Relaxed structures from a DFT study of an adlayer of Cp on Mo(321)

They can include metastable forms and reference structures, such as a clean host or a free molecule. Learned potentials proposed many of the starting structures, and made any amorphous part.

A slab (C5H5Mo66), relaxed in rev-vdW-DF2 with the first 30 atoms held:
76
Lattice="9.9571 0 0 -1.9914 11.1768 0 0 0 27.5" pbc="T T F"
Mo 0 0 6
Mo 7.966 1.863 6
Mo 5.974 3.726 6
Mo 3.983 5.588 6
Mo 1.991 7.451 6
Mo 0 9.314 6
Mo 2.987 0.532 6.841
Mo 0.996 2.395 6.841
Mo 8.961 4.258 6.841
Mo 6.97 6.121 6.841
Mo 4.978 7.983 6.841
Mo 2.987 9.846 6.841
Mo 5.974 1.065 7.683
Mo 3.983 2.927 7.683
Mo 1.991 4.79 7.683
Mo 0 6.653 7.683
Mo 7.966 8.516 7.683
Mo 5.974 10.379 7.683
Mo 8.961 1.597 8.525
Mo 6.97 3.46 8.525
Mo 4.978 5.322 8.525
Mo 2.987 7.185 8.525
Mo 0.996 9.048 8.525
Mo -0.996 10.911 8.525
Mo 3.983 0.266 9.366
Mo 1.991 2.129 9.366
Mo 0 3.992 9.366
Mo 7.966 5.854 9.366
Mo 5.974 7.717 9.366
Mo 3.983 9.58 9.366
Mo 6.991 0.791 10.211
Mo 4.997 2.654 10.216
Mo 3.009 4.526 10.218
Mo 1.02 6.385 10.212
Mo -0.972 8.246 10.222
Mo 6.986 10.107 10.219
Mo 0.029 10.621 11.032
Mo 0.04 1.302 11.074
Mo 8 3.165 11.069
Mo 6.006 5.033 11.068
Mo 4.012 6.909 11.084
Mo 2.033 8.762 11.073
Mo 3.004 1.849 11.88
Mo 1.039 3.718 11.897
Mo -0.957 5.559 11.898
Mo 7.009 7.425 11.893
Mo 5.025 9.302 11.917
Mo 3.005 11.167 11.871
Mo 0.024 7.959 12.74
Mo 7.996 0.522 12.787
Mo 5.993 2.367 12.768
Mo 4.01 4.219 12.776
Mo 2.015 6.118 12.788
Mo 8.004 9.828 12.767
Mo 0.979 1.119 13.461
Mo 8.927 2.958 13.488
Mo 6.936 4.797 13.479
Mo 4.962 6.67 13.479
Mo 1.028 10.412 13.509
Mo 2.958 8.546 13.586
Mo 1.978 3.434 14.23
Mo -0.03 5.284 14.221
Mo 7.95 7.143 14.205
Mo 6.025 9.008 14.22
Mo 3.917 1.565 14.303
Mo 4.023 10.917 14.264
C 1.703 9.414 15.59
C 1.34 10.857 15.782
H 0.985 8.642 15.876
C 3.12 9.271 15.962
C 4.593 0.37 16.203
H 3.558 8.324 16.287
H 0.399 11.081 16.294
C 3.627 10.541 16.42
H 4.591 1.289 16.807
H 4.507 10.675 17.049

A slab (C5H5Mo66), relaxed in rev-vdW-DF2 with the first 30 atoms held:
76
Lattice="9.9571 0 0 -1.9914 11.1768 0 0 0 27.5" pbc="T T F"
Mo 0 0 6
Mo 7.966 1.863 6
Mo 5.974 3.726 6
Mo 3.983 5.588 6
Mo 1.991 7.451 6
Mo 0 9.314 6
Mo 2.987 0.532 6.841
Mo 0.996 2.395 6.841
Mo 8.961 4.258 6.841
Mo 6.97 6.121 6.841
Mo 4.978 7.983 6.841
Mo 2.987 9.846 6.841
Mo 5.974 1.065 7.683
Mo 3.983 2.927 7.683
Mo 1.991 4.79 7.683
Mo 0 6.653 7.683
Mo 7.966 8.516 7.683
Mo 5.974 10.379 7.683
Mo 8.961 1.597 8.525
Mo 6.97 3.46 8.525
Mo 4.978 5.322 8.525
Mo 2.987 7.185 8.525
Mo 0.996 9.048 8.525
Mo -0.996 10.911 8.525
Mo 3.983 0.266 9.366
Mo 1.991 2.129 9.366
Mo 0 3.992 9.366
Mo 7.966 5.854 9.366
Mo 5.974 7.717 9.366
Mo 3.983 9.58 9.366
Mo 6.993 0.795 10.219
Mo 5.001 2.657 10.216
Mo 3.003 4.515 10.222
Mo 1.014 6.376 10.223
Mo -0.972 8.245 10.218
Mo 6.994 10.111 10.214
Mo 0.045 1.313 11.068
Mo 8.005 3.167 11.071
Mo 6.012 5.029 11.073
Mo 4.021 6.887 11.066
Mo 2.026 8.756 11.064
Mo 0.038 10.618 11.066
Mo 3.029 1.84 11.897
Mo 1.005 3.734 11.928
Mo -0.977 5.586 11.891
Mo 6.989 7.45 11.887
Mo 5.016 9.293 11.901
Mo 3.021 11.16 11.899
Mo 7.991 0.519 12.765
Mo 5.993 2.381 12.78
Mo 3.995 4.229 12.784
Mo 2.018 6.115 12.769
Mo 0.022 7.938 12.762
Mo 7.991 9.833 12.775
Mo 0.977 1.083 13.481
Mo 8.934 2.944 13.468
Mo 6.978 4.82 13.46
Mo 4.951 6.684 13.476
Mo 2.96 8.536 13.464
Mo 0.971 10.4 13.481
Mo 3.975 1.548 14.24
Mo 1.997 3.383 14.234
Mo 7.915 7.19 14.211
Mo 5.939 9.023 14.229
Mo 3.956 10.882 14.217
Mo -0.054 5.334 14.447
H 2.244 6.461 16.146
C 1.074 4.536 16.276
C 1.287 5.963 16.271
H 1.876 3.777 16.431
C -0.331 4.301 16.519
C 0.029 6.59 16.474
H -0.136 7.665 16.536
C -0.967 5.572 16.63
H 9.158 3.33 16.663
H 7.938 5.737 16.86

A slab (C5H5Mo66), relaxed in rev-vdW-DF2 with the first 30 atoms held:
76
Lattice="9.9571 0 0 -1.9914 11.1768 0 0 0 27.5" pbc="T T F"
Mo 0 0 6
Mo 7.966 1.863 6
Mo 5.974 3.726 6
Mo 3.983 5.588 6
Mo 1.991 7.451 6
Mo 0 9.314 6
Mo 2.987 0.532 6.841
Mo 0.996 2.395 6.841
Mo 8.961 4.258 6.841
Mo 6.97 6.121 6.841
Mo 4.978 7.983 6.841
Mo 2.987 9.846 6.841
Mo 5.974 1.065 7.683
Mo 3.983 2.927 7.683
Mo 1.991 4.79 7.683
Mo 0 6.653 7.683
Mo 7.966 8.516 7.683
Mo 5.974 10.379 7.683
Mo 8.961 1.597 8.525
Mo 6.97 3.46 8.525
Mo 4.978 5.322 8.525
Mo 2.987 7.185 8.525
Mo 0.996 9.048 8.525
Mo -0.996 10.911 8.525
Mo 3.983 0.266 9.366
Mo 1.991 2.129 9.366
Mo 0 3.992 9.366
Mo 7.966 5.854 9.366
Mo 5.974 7.717 9.366
Mo 3.983 9.58 9.366
Mo 6.99 0.791 10.213
Mo 4.998 2.651 10.217
Mo 3.01 4.522 10.218
Mo 1.022 6.383 10.211
Mo -0.973 8.244 10.222
Mo 6.995 10.103 10.215
Mo 0.047 1.303 11.071
Mo 8.001 3.173 11.067
Mo 6.008 5.032 11.068
Mo 4.012 6.911 11.084
Mo 2.029 8.768 11.09
Mo 0.038 10.618 11.053
Mo 3.016 1.833 11.905
Mo 1.045 3.718 11.896
Mo -0.954 5.558 11.893
Mo 7.005 7.417 11.896
Mo 5.031 9.296 11.902
Mo 3.031 11.169 11.886
Mo 8.025 0.535 12.748
Mo 0.012 7.957 12.732
Mo 6.002 2.382 12.775
Mo 4.012 4.223 12.782
Mo 2.018 6.117 12.776
Mo 7.983 9.825 12.763
Mo 0.974 1.121 13.452
Mo 8.936 2.96 13.483
Mo 6.93 4.796 13.493
Mo 4.955 6.68 13.488
Mo 2.993 8.548 13.618
Mo 0.965 10.38 13.568
Mo 1.984 3.451 14.225
Mo -0.034 5.281 14.213
Mo 7.944 7.131 14.201
Mo 6 9.017 14.214
Mo 3.971 10.912 14.199
Mo 3.975 1.583 14.303
C 1.72 8.972 15.616
H 1.57 7.898 15.761
C 0.631 9.903 15.784
H -0.409 9.628 15.949
C 2.996 9.656 15.907
C 3.177 0.026 15.995
C 2.659 11.114 16.107
H 2.582 0.834 16.434
H 3.721 9.178 16.572
H 5.173 0.492 16.895

A slab (C5H5Mo66), relaxed in rev-vdW-DF2 with the first 30 atoms held:
76
Lattice="9.9571 0 0 -1.9914 11.1768 0 0 0 27.5" pbc="T T F"
Mo 0 0 6
Mo 7.966 1.863 6
Mo 5.974 3.726 6
Mo 3.983 5.588 6
Mo 1.991 7.451 6
Mo 0 9.314 6
Mo 2.987 0.532 6.841
Mo 0.996 2.395 6.841
Mo 8.961 4.258 6.841
Mo 6.97 6.121 6.841
Mo 4.978 7.983 6.841
Mo 2.987 9.846 6.841
Mo 5.974 1.065 7.683
Mo 3.983 2.927 7.683
Mo 1.991 4.79 7.683
Mo 0 6.653 7.683
Mo 7.966 8.516 7.683
Mo 5.974 10.379 7.683
Mo 8.961 1.597 8.525
Mo 6.97 3.46 8.525
Mo 4.978 5.322 8.525
Mo 2.987 7.185 8.525
Mo 0.996 9.048 8.525
Mo -0.996 10.911 8.525
Mo 3.983 0.266 9.366
Mo 1.991 2.129 9.366
Mo 0 3.992 9.366
Mo 7.966 5.854 9.366
Mo 5.974 7.717 9.366
Mo 3.983 9.58 9.366
Mo 6.993 0.794 10.218
Mo 5.001 2.657 10.216
Mo 3.002 4.515 10.222
Mo 1.014 6.376 10.223
Mo -0.973 8.245 10.218
Mo 6.994 10.111 10.214
Mo 0.045 1.313 11.068
Mo 8.005 3.166 11.071
Mo 6.012 5.03 11.073
Mo 4.021 6.887 11.066
Mo 2.026 8.756 11.064
Mo 0.038 10.618 11.066
Mo 3.029 1.84 11.897
Mo 1.005 3.734 11.928
Mo -0.977 5.586 11.89
Mo 6.988 7.45 11.887
Mo 5.016 9.293 11.901
Mo 3.021 11.16 11.899
Mo 7.991 0.518 12.764
Mo 5.994 2.381 12.78
Mo 3.993 4.229 12.784
Mo 2.015 6.116 12.77
Mo 0.022 7.937 12.762
Mo 7.991 9.833 12.775
Mo 0.978 1.082 13.48
Mo 8.935 2.94 13.467
Mo 6.977 4.821 13.459
Mo 4.949 6.684 13.477
Mo 2.959 8.537 13.465
Mo 0.971 10.4 13.482
Mo 3.977 1.55 14.24
Mo 2.003 3.39 14.233
Mo 7.916 7.19 14.211
Mo 5.939 9.023 14.229
Mo 3.956 10.881 14.217
Mo -0.061 5.326 14.448
H 2.111 6.613 16.165
C 1.118 4.59 16.269
C 1.202 6.029 16.279
H 1.987 3.907 16.412
C -0.26 4.227 16.51
C -0.111 6.539 16.491
H 9.318 3.215 16.639
C 8.95 5.431 16.638
H -0.37 7.594 16.59
H 7.885 5.496 16.852

A slab (C5H5Mo66), relaxed in rev-vdW-DF2 with the first 30 atoms held:
76
Lattice="9.9571 0 0 -1.9914 11.1768 0 0 0 27.5" pbc="T T F"
Mo 0 0 6
Mo 7.966 1.863 6
Mo 5.974 3.726 6
Mo 3.983 5.588 6
Mo 1.991 7.451 6
Mo 0 9.314 6
Mo 2.987 0.532 6.841
Mo 0.996 2.395 6.841
Mo 8.961 4.258 6.841
Mo 6.97 6.121 6.841
Mo 4.978 7.983 6.841
Mo 2.987 9.846 6.841
Mo 5.974 1.065 7.683
Mo 3.983 2.927 7.683
Mo 1.991 4.79 7.683
Mo 0 6.653 7.683
Mo 7.966 8.516 7.683
Mo 5.974 10.379 7.683
Mo 8.961 1.597 8.525
Mo 6.97 3.46 8.525
Mo 4.978 5.322 8.525
Mo 2.987 7.185 8.525
Mo 0.996 9.048 8.525
Mo -0.996 10.911 8.525
Mo 3.983 0.266 9.366
Mo 1.991 2.129 9.366
Mo 0 3.992 9.366
Mo 7.966 5.854 9.366
Mo 5.974 7.717 9.366
Mo 3.983 9.58 9.366
Mo 6.992 0.794 10.216
Mo 4.994 2.652 10.222
Mo 3.006 4.514 10.223
Mo 1.019 6.382 10.218
Mo -0.972 8.248 10.214
Mo 6.993 10.109 10.218
Mo 0.039 1.304 11.071
Mo 8.004 3.167 11.073
Mo 6.013 5.024 11.066
Mo 4.018 6.893 11.064
Mo 2.03 8.755 11.066
Mo 0.045 10.627 11.068
Mo 2.996 1.871 11.928
Mo 1.014 3.724 11.891
Mo -0.977 5.587 11.887
Mo 7.007 7.43 11.901
Mo 5.013 9.297 11.899
Mo 3.029 11.154 11.897
Mo 7.985 0.518 12.78
Mo 5.986 2.366 12.783
Mo 4.009 4.252 12.77
Mo 2.013 6.074 12.763
Mo 0.026 7.97 12.775
Mo 7.99 9.833 12.765
Mo 0.968 1.08 13.468
Mo 8.969 2.957 13.459
Mo 6.942 4.821 13.476
Mo 4.951 6.673 13.465
Mo 2.962 8.537 13.481
Mo 0.977 10.397 13.481
Mo 3.988 1.521 14.234
Mo -0.051 5.327 14.211
Mo 7.93 7.16 14.228
Mo 5.948 9.018 14.217
Mo 3.975 10.862 14.24
Mo 1.935 3.469 14.448
H 4.225 4.595 16.158
C 3.058 2.667 16.277
C 3.268 4.094 16.279
H 3.861 1.908 16.432
C 1.653 2.428 16.514
C 2.008 4.718 16.48
H 1.84 5.793 16.546
C 1.014 3.697 16.629
H 1.187 1.455 16.653
H -0.039 3.858 16.856

A slab (C10H10Mo66), relaxed in rev-vdW-DF2 with the first 30 atoms held:
86
Lattice="9.9571 0 0 -1.9914 11.1768 0 0 0 27.5" pbc="T T F"
Mo 0 0 6
Mo 7.966 1.863 6
Mo 5.974 3.726 6
Mo 3.983 5.588 6
Mo 1.991 7.451 6
Mo 0 9.314 6
Mo 2.987 0.532 6.841
Mo 0.996 2.395 6.841
Mo 8.961 4.258 6.841
Mo 6.97 6.121 6.841
Mo 4.978 7.983 6.841
Mo 2.987 9.846 6.841
Mo 5.974 1.065 7.683
Mo 3.983 2.927 7.683
Mo 1.991 4.79 7.683
Mo 0 6.653 7.683
Mo 7.966 8.516 7.683
Mo 5.974 10.379 7.683
Mo 8.961 1.597 8.525
Mo 6.97 3.46 8.525
Mo 4.978 5.322 8.525
Mo 2.987 7.185 8.525
Mo 0.996 9.048 8.525
Mo -0.996 10.911 8.525
Mo 3.983 0.266 9.366
Mo 1.991 2.129 9.366
Mo 0 3.992 9.366
Mo 7.966 5.854 9.366
Mo 5.974 7.717 9.366
Mo 3.983 9.58 9.366
Mo 6.992 0.798 10.207
Mo 4.998 2.661 10.221
Mo 3.003 4.53 10.22
Mo 1.018 6.386 10.207
Mo -0.977 8.25 10.221
Mo 6.985 10.119 10.22
Mo 5.997 5.041 11.031
Mo 0.023 10.63 11.031
Mo 0.03 1.318 11.084
Mo 8 3.171 11.072
Mo 4.013 6.906 11.084
Mo 2.025 8.759 11.072
Mo 3.003 1.849 11.865
Mo 1.044 3.726 11.908
Mo -0.979 5.575 11.861
Mo 6.986 7.437 11.865
Mo 5.027 9.315 11.908
Mo 3.004 11.163 11.862
Mo 5.987 2.359 12.731
Mo 0.013 7.947 12.731
Mo 7.993 0.542 12.797
Mo 4.021 4.218 12.774
Mo 2.018 6.131 12.797
Mo 8.004 9.807 12.774
Mo 0.987 1.115 13.455
Mo 6.999 4.811 13.511
Mo 4.97 6.703 13.456
Mo 1.025 10.399 13.511
Mo 8.924 2.972 13.593
Mo 2.95 8.56 13.593
Mo 2.04 3.415 14.23
Mo 6.024 9.003 14.23
Mo 3.907 1.546 14.294
Mo 0.037 5.332 14.261
Mo 7.89 7.135 14.294
Mo 4.02 10.921 14.261
C 7.677 3.834 15.593
C 1.703 9.423 15.593
C 7.319 5.282 15.785
C 1.345 10.871 15.784
H 6.957 3.065 15.88
H 0.982 8.654 15.88
C 9.095 3.686 15.959
C 3.121 9.274 15.959
C 4.605 0.378 16.202
C 8.588 5.966 16.203
H -0.428 2.737 16.287
H 6.385 5.504 16.31
H 3.554 8.325 16.287
H 0.41 11.093 16.309
C -0.346 4.955 16.415
C 3.637 10.544 16.415
H 4.602 1.29 16.814
H 8.584 6.878 16.816
H 0.53 5.081 17.052
H 4.514 10.669 17.051

A slab (C10H10Mo66), relaxed in rev-vdW-DF2 with the first 30 atoms held:
86
Lattice="9.9571 0 0 -1.9914 11.1768 0 0 0 27.5" pbc="T T F"
Mo 0 0 6
Mo 7.966 1.863 6
Mo 5.974 3.726 6
Mo 3.983 5.588 6
Mo 1.991 7.451 6
Mo 0 9.314 6
Mo 2.987 0.532 6.841
Mo 0.996 2.395 6.841
Mo 8.961 4.258 6.841
Mo 6.97 6.121 6.841
Mo 4.978 7.983 6.841
Mo 2.987 9.846 6.841
Mo 5.974 1.065 7.683
Mo 3.983 2.927 7.683
Mo 1.991 4.79 7.683
Mo 0 6.653 7.683
Mo 7.966 8.516 7.683
Mo 5.974 10.379 7.683
Mo 8.961 1.597 8.525
Mo 6.97 3.46 8.525
Mo 4.978 5.322 8.525
Mo 2.987 7.185 8.525
Mo 0.996 9.048 8.525
Mo -0.996 10.911 8.525
Mo 3.983 0.266 9.366
Mo 1.991 2.129 9.366
Mo 0 3.992 9.366
Mo 7.966 5.854 9.366
Mo 5.974 7.717 9.366
Mo 3.983 9.58 9.366
Mo 6.988 0.797 10.219
Mo 4.999 2.658 10.224
Mo 3.011 4.523 10.218
Mo 1.014 6.385 10.219
Mo -0.975 8.246 10.223
Mo 6.994 10.112 10.218
Mo 0.039 1.305 11.069
Mo 8.011 3.172 11.063
Mo 6.01 5.033 11.067
Mo 4.022 6.894 11.07
Mo 2.037 8.761 11.063
Mo 0.036 10.621 11.066
Mo 4.99 0.008 11.918
Mo 3.001 1.865 11.889
Mo 1.018 3.723 11.878
Mo -0.984 5.596 11.919
Mo 6.984 7.454 11.888
Mo 5.001 9.312 11.877
Mo 7.976 0.506 12.781
Mo 5.998 2.392 12.757
Mo 3.994 4.214 12.765
Mo 2.001 6.095 12.782
Mo 0.025 7.98 12.756
Mo 7.977 9.804 12.765
Mo 1.003 1.093 13.459
Mo 8.947 2.955 13.475
Mo 6.94 4.807 13.452
Mo 4.986 6.682 13.46
Mo 2.973 8.543 13.473
Mo 0.967 10.394 13.451
Mo 1.952 3.442 14.236
Mo -0.01 5.254 14.233
Mo 5.935 9.032 14.236
Mo 3.975 10.842 14.232
Mo 3.923 1.606 14.444
Mo 7.908 7.199 14.442
H 6.194 2.801 16.099
H 0.251 8.358 16.081
C 5.252 2.28 16.25
C -0.702 7.861 16.241
C 5.086 0.847 16.268
C -0.9 6.433 16.271
H 5.918 0.116 16.416
H -0.088 5.682 16.423
C 3.693 0.571 16.532
C 3.976 2.869 16.466
H 3.775 3.939 16.53
C 7.658 6.191 16.537
C 7.994 8.482 16.452
H 7.817 9.556 16.499
C 3.017 1.82 16.644
C 7.011 7.457 16.638
H 7.2 5.218 16.698
H 1.268 10.762 16.684
H 1.961 1.953 16.877
H 5.959 7.615 16.875

A slab (C10H10Mo66), relaxed in rev-vdW-DF2 with the first 30 atoms held:
86
Lattice="9.9571 0 0 -1.9914 11.1768 0 0 0 27.5" pbc="T T F"
Mo 0 0 6
Mo 7.966 1.863 6
Mo 5.974 3.726 6
Mo 3.983 5.588 6
Mo 1.991 7.451 6
Mo 0 9.314 6
Mo 2.987 0.532 6.841
Mo 0.996 2.395 6.841
Mo 8.961 4.258 6.841
Mo 6.97 6.121 6.841
Mo 4.978 7.983 6.841
Mo 2.987 9.846 6.841
Mo 5.974 1.065 7.683
Mo 3.983 2.927 7.683
Mo 1.991 4.79 7.683
Mo 0 6.653 7.683
Mo 7.966 8.516 7.683
Mo 5.974 10.379 7.683
Mo 8.961 1.597 8.525
Mo 6.97 3.46 8.525
Mo 4.978 5.322 8.525
Mo 2.987 7.185 8.525
Mo 0.996 9.048 8.525
Mo -0.996 10.911 8.525
Mo 3.983 0.266 9.366
Mo 1.991 2.129 9.366
Mo 0 3.992 9.366
Mo 7.966 5.854 9.366
Mo 5.974 7.717 9.366
Mo 3.983 9.58 9.366
Mo 6.987 0.798 10.216
Mo 4.999 2.668 10.218
Mo 3.007 4.524 10.217
Mo 1.016 6.379 10.23
Mo -0.976 8.248 10.217
Mo 6.992 10.113 10.206
Mo 2.02 8.761 11.033
Mo 0.041 1.308 11.063
Mo 8.002 3.173 11.066
Mo 6.005 5.05 11.082
Mo 4.02 6.898 11.074
Mo 0.04 10.614 11.071
Mo 3.029 1.855 11.892
Mo 1.014 3.721 11.926
Mo -0.971 5.584 11.883
Mo 6.993 7.463 11.882
Mo 4.999 9.309 11.865
Mo 2.996 11.166 11.877
Mo 2.02 6.108 12.74
Mo 7.976 0.507 12.752
Mo 5.99 2.366 12.776
Mo 3.998 4.251 12.794
Mo 0.035 7.928 12.771
Mo 7.994 9.831 12.781
Mo 6.983 4.815 13.447
Mo 0.966 1.079 13.475
Mo 8.918 2.921 13.453
Mo 3.02 8.547 13.51
Mo 0.978 10.424 13.461
Mo 4.965 6.699 13.575
Mo 3.973 1.559 14.246
Mo 1.985 3.403 14.227
Mo 7.998 7.168 14.203
Mo 6.016 9.08 14.264
Mo 3.904 10.892 14.3
Mo -0.064 5.267 14.454
C 3.759 7.563 15.576
C 3.353 8.999 15.777
H 3.074 6.773 15.876
C 5.178 7.453 15.962
C 4.599 9.716 16.202
H 5.625 6.513 16.297
H 2.417 9.2 16.31
C 1.246 5.007 16.418
C 0.609 6.29 16.413
H 1.096 7.26 16.404
C 5.646 8.735 16.426
C 0.221 4.006 16.499
C 8.916 4.66 16.524
H 2.323 4.822 16.493
C -0.812 6.08 16.473
H 0.379 2.931 16.59
H 7.95 4.169 16.61
H 8.401 6.858 16.698
H 4.573 10.635 16.803
H 6.53 8.899 17.043

A slab (C10H10Mo66), relaxed in rev-vdW-DF2 with the first 30 atoms held:
86
Lattice="9.9571 0 0 -1.9914 11.1768 0 0 0 27.5" pbc="T T F"
Mo 0 0 6
Mo 7.966 1.863 6
Mo 5.974 3.726 6
Mo 3.983 5.588 6
Mo 1.991 7.451 6
Mo 0 9.314 6
Mo 2.987 0.532 6.841
Mo 0.996 2.395 6.841
Mo 8.961 4.258 6.841
Mo 6.97 6.121 6.841
Mo 4.978 7.983 6.841
Mo 2.987 9.846 6.841
Mo 5.974 1.065 7.683
Mo 3.983 2.927 7.683
Mo 1.991 4.79 7.683
Mo 0 6.653 7.683
Mo 7.966 8.516 7.683
Mo 5.974 10.379 7.683
Mo 8.961 1.597 8.525
Mo 6.97 3.46 8.525
Mo 4.978 5.322 8.525
Mo 2.987 7.185 8.525
Mo 0.996 9.048 8.525
Mo -0.996 10.911 8.525
Mo 3.983 0.266 9.366
Mo 1.991 2.129 9.366
Mo 0 3.992 9.366
Mo 7.966 5.854 9.366
Mo 5.974 7.717 9.366
Mo 3.983 9.58 9.366
Mo 6.993 0.795 10.205
Mo 4.997 2.662 10.22
Mo 3.01 4.528 10.217
Mo 1.016 6.388 10.211
Mo -0.974 8.246 10.224
Mo 6.988 10.114 10.221
Mo 6.006 5.041 11.048
Mo 0.025 10.628 11.031
Mo 0.031 1.32 11.084
Mo 7.998 3.177 11.089
Mo 4.02 6.91 11.081
Mo 2.026 8.769 11.071
Mo 2.998 1.844 11.867
Mo 1.05 3.722 11.896
Mo -0.955 5.577 11.877
Mo 7 7.422 11.89
Mo 5.032 9.313 11.906
Mo 3.008 11.164 11.856
Mo 5.975 2.364 12.719
Mo 0.025 7.963 12.745
Mo 7.995 0.538 12.781
Mo 3.999 4.218 12.765
Mo 2.046 6.146 12.762
Mo 8.013 9.814 12.78
Mo 4.965 6.707 13.444
Mo 0.983 1.128 13.469
Mo 1.024 10.404 13.524
Mo 8.955 2.967 13.624
Mo 6.939 4.777 13.567
Mo 2.959 8.564 13.591
Mo 2.011 3.424 14.227
Mo -0.02 5.323 14.194
Mo 6.038 9.021 14.223
Mo 3.906 1.541 14.288
Mo 7.952 7.159 14.294
Mo 4.023 10.919 14.252
C 7.683 3.399 15.618
C 1.721 9.433 15.604
H 7.528 2.325 15.758
C 6.599 4.338 15.789
C 1.366 10.881 15.791
H 5.555 4.074 15.943
C 8.964 4.074 15.911
H 1 8.665 15.893
C 7.166 5.633 15.999
C 3.14 9.281 15.962
C 8.639 5.534 16.114
C 4.636 0.39 16.187
H 3.571 8.333 16.294
H 0.441 11.107 16.332
H 6.579 6.451 16.431
C 3.665 10.551 16.408
H -0.268 3.591 16.572
H 4.64 1.305 16.796
H -0.795 6.081 16.907
H 4.539 10.673 17.049

A slab (C15H15Mo66), relaxed in rev-vdW-DF2 with the first 30 atoms held:
96
Lattice="9.9571 0 0 -1.9914 11.1768 0 0 0 27.5" pbc="T T F"
Mo 0 0 6
Mo 7.966 1.863 6
Mo 5.974 3.726 6
Mo 3.983 5.588 6
Mo 1.991 7.451 6
Mo 0 9.314 6
Mo 2.987 0.532 6.841
Mo 0.996 2.395 6.841
Mo 8.961 4.258 6.841
Mo 6.97 6.121 6.841
Mo 4.978 7.983 6.841
Mo 2.987 9.846 6.841
Mo 5.974 1.065 7.683
Mo 3.983 2.927 7.683
Mo 1.991 4.79 7.683
Mo 0 6.653 7.683
Mo 7.966 8.516 7.683
Mo 5.974 10.379 7.683
Mo 8.961 1.597 8.525
Mo 6.97 3.46 8.525
Mo 4.978 5.322 8.525
Mo 2.987 7.185 8.525
Mo 0.996 9.048 8.525
Mo -0.996 10.911 8.525
Mo 3.983 0.266 9.366
Mo 1.991 2.129 9.366
Mo 0 3.992 9.366
Mo 7.966 5.854 9.366
Mo 5.974 7.717 9.366
Mo 3.983 9.58 9.366
Mo 6.982 0.801 10.224
Mo 5.001 2.668 10.221
Mo 3.005 4.527 10.221
Mo 1.019 6.39 10.23
Mo -0.97 8.253 10.208
Mo 6.992 10.123 10.206
Mo 0.031 1.318 11.023
Mo 8.001 3.176 11.07
Mo 6.002 5.041 11.079
Mo 4.011 6.899 11.072
Mo 2.018 8.776 11.059
Mo 0.04 10.622 11.063
Mo 6.986 7.455 11.839
Mo 3.007 1.867 11.87
Mo 0.999 3.739 11.911
Mo -0.967 5.594 11.877
Mo 4.994 9.307 11.854
Mo 3 11.175 11.898
Mo 8.004 0.518 12.739
Mo 7.99 9.818 12.721
Mo 5.989 2.358 12.797
Mo 4.002 4.232 12.795
Mo 2.015 6.082 12.757
Mo 0.045 7.939 12.772
Mo 8.929 2.967 13.444
Mo 1.022 1.107 13.482
Mo 6.994 4.807 13.457
Mo 3.051 8.543 13.548
Mo 4.991 6.679 13.557
Mo 0.971 10.414 13.551
Mo 7.997 7.164 14.177
Mo 6.063 9.055 14.236
Mo 3.999 1.563 14.311
Mo 1.951 3.402 14.304
Mo 4.019 10.857 14.289
Mo -0.042 5.337 14.504
C 1.549 0.068 15.536
C 3.927 7.506 15.577
C 1.232 1.505 15.764
C 3.512 8.939 15.796
H -1.19 10.48 15.754
H 3.251 6.719 15.911
C 0.96 11.044 15.903
C 5.353 7.411 15.95
H 1.204 7.555 16.112
H 0.274 1.72 16.245
C 2.508 2.143 16.23
C 4.763 9.674 16.191
H 1.331 10.072 16.216
H 5.813 6.475 16.274
C -0.796 6.565 16.329
C 0.642 6.647 16.299
C 3.498 1.096 16.426
H 8.496 7.445 16.427
C 5.815 8.696 16.413
H 2.644 9.074 16.45
C 1.163 5.349 16.566
H 2.216 5.106 16.693
C 8.814 5.205 16.652
C 0.055 4.467 16.785
H 7.808 4.812 16.779
H 4.74 10.59 16.799
H 2.526 3.007 16.902
H 6.698 8.861 17.031
H 4.343 1.163 17.113
H 0.114 3.423 17.069
